Relaxed structures: R-3m RbNdSe2(10-14) on P63/mmc BaAgSb(11-20)

2 cells of RbNdSe2(10-14) on 1 of BaAgSb(11-20), with [1-210] along [1-100]; the film is strained by −1.8% and −3.4% in the plane and +1.2% along its normal. The learned potential PET-MAD placed the film on the substrate, for up to three pairs of terminations. DFT then relaxed up to 6 Å on each side of the interface, with the rest of the substrate held and the rest of the film rigid, and the same atoms of each slab alone.

The interface (20 Ag, 20 Ba, 12 Nd, 12 Rb, 20 Sb and 24 Se atoms), relaxed in r2SCAN+rVV10:
108
Lattice="8.3902 0 0 0 9.2083 0 0 0 56" pbc="T T F"
Sb 6.798 2.305 7.181
Sb 1.597 6.904 7.18
Ba 4.194 4.605 7.359
Ba 4.199 9.206 7.354
Ag 1.056 2.3 7.618
Ag 7.335 6.891 7.614
Sb 2.853 2.299 9.697
Ag 5.689 2.302 9.709
Ba 0 4.602 9.721
Ag 2.705 6.908 9.712
Sb 5.541 6.906 9.697
Ba 8.387 9.206 9.712
Ba 4.195 0 12.144
Ag 1.398 2.302 12.144
Sb 6.992 2.302 12.144
Ba 4.195 4.604 12.144
Sb 1.398 6.906 12.144
Ag 6.992 6.906 12.144
Ba 0 0 14.566
Sb 2.797 2.302 14.566
Ag 5.593 2.302 14.566
Ba 0 4.604 14.566
Ag 2.797 6.906 14.566
Sb 5.593 6.906 14.566
Ba 4.195 0 16.988
Ag 1.398 2.302 16.988
Sb 6.992 2.302 16.988
Ba 4.195 4.604 16.988
Sb 1.398 6.906 16.988
Ag 6.992 6.906 16.988
Ba 0 0 19.41
Sb 2.797 2.302 19.41
Ag 5.593 2.302 19.41
Ba 0 4.604 19.41
Ag 2.797 6.906 19.41
Sb 5.593 6.906 19.41
Ba 4.195 0 21.832
Ag 1.398 2.302 21.832
Sb 6.992 2.302 21.832
Ba 4.195 4.604 21.832
Sb 1.398 6.906 21.832
Ag 6.992 6.906 21.832
Ba 0 0 24.254
Sb 2.797 2.302 24.254
Ag 5.593 2.302 24.254
Ba 0 4.604 24.254
Ag 2.797 6.906 24.254
Sb 5.593 6.906 24.254
Ag 1.363 2.32 26.606
Ag 6.968 6.925 26.635
Ba 4.218 0.026 26.698
Ba 4.279 4.553 26.682
Sb 1.347 6.941 26.679
Sb 6.991 2.293 26.784
Ag 3.123 6.854 28.713
Sb 2.71 2.447 28.974
Ba 0.06 4.66 29.094
Sb 5.779 6.843 29.074
Ba 0.025 0.062 29.179
Ag 5.461 2.1 29.182
Se 5.546 0.732 31.59
Nd 3.24 2.515 32.063
Rb 3.414 7.163 32.104
Se 1.135 0.455 32.261
Se 1.089 4.613 32.414
Rb 7.304 7.16 32.486
Se 5.381 4.497 32.604
Nd 7.478 2.5 32.683
Se 3.201 2.516 35.218
Se 7.432 2.491 35.492
Nd 5.286 4.531 35.534
Nd 1.169 4.571 35.528
Rb 5.289 9.156 35.508
Rb 1.164 9.145 35.601
Se 3.233 6.596 35.741
Se 7.414 6.581 35.792
Se 1.13 4.428 38.515
Se 5.325 4.428 38.515
Rb 3.224 1.918 38.751
Rb 7.42 1.918 38.751
Nd 3.224 6.519 38.75
Nd 7.419 6.519 38.75
Se 1.124 8.614 38.987
Se 5.319 8.614 38.987
Se 3.227 6.404 41.733
Se 7.422 6.404 41.733
Rb 1.127 3.894 41.968
Rb 5.322 3.894 41.968
Nd 1.126 8.495 41.968
Nd 5.321 8.495 41.968
Se 3.221 1.381 42.205
Se 7.416 1.381 42.205
Se 1.127 8.494 45.027
Se 5.322 8.494 45.027
Rb 3.225 5.984 45.246
Rb 7.42 5.984 45.246
Nd 3.223 1.331 45.251
Nd 7.418 1.331 45.251
Se 1.122 3.433 45.375
Se 5.317 3.433 45.375
Se 3.225 1.444 48.262
Se 7.42 1.444 48.262
Nd 1.125 3.547 48.297
Nd 5.32 3.547 48.297
Se 3.222 5.486 48.699
Se 7.417 5.486 48.699
Rb 1.13 8.077 48.661
Rb 5.325 8.077 48.661

The strained slab of R-3m RbNdSe2(10-14) alone (12 Nd, 12 Rb and 24 Se atoms), relaxed in r2SCAN+rVV10:
48
Lattice="8.3902 0 0 0 9.2083 0 0 0 30.24" pbc="T T F"
Rb 3.223 7.15 6.826
Se 1.126 0.574 6.878
Se 5.321 0.574 6.877
Rb 7.42 7.152 6.865
Nd 3.223 2.478 7.341
Nd 7.418 2.479 7.34
Se 1.126 4.554 7.315
Se 5.32 4.554 7.315
Se 3.222 2.569 10.192
Se 7.417 2.569 10.191
Nd 1.125 4.649 10.296
Nd 5.319 4.65 10.296
Rb 1.125 9.19 10.297
Rb 5.318 9.189 10.294
Se 3.222 6.659 10.517
Se 7.417 6.66 10.517
Se 1.126 4.537 13.286
Se 5.321 4.537 13.286
Rb 3.221 2.027 13.521
Rb 7.416 2.027 13.521
Nd 3.22 6.628 13.521
Nd 7.415 6.628 13.521
Se 1.12 8.723 13.758
Se 5.315 8.723 13.758
Se 3.223 6.513 16.504
Se 7.418 6.513 16.504
Rb 1.123 4.002 16.739
Rb 5.318 4.002 16.739
Nd 1.122 8.604 16.739
Nd 5.317 8.604 16.739
Se 3.217 1.49 16.976
Se 7.413 1.49 16.976
Se 1.123 8.603 19.798
Se 5.319 8.603 19.798
Nd 3.219 1.44 20.022
Nd 7.414 1.44 20.022
Rb 3.221 6.093 20.017
Rb 7.416 6.093 20.017
Se 1.118 3.542 20.146
Se 5.314 3.542 20.146
Se 3.221 1.553 23.033
Se 7.416 1.553 23.033
Nd 1.121 3.656 23.068
Nd 5.316 3.656 23.068
Rb 1.126 8.185 23.432
Rb 5.321 8.185 23.432
Se 3.218 5.595 23.47
Se 7.413 5.595 23.47
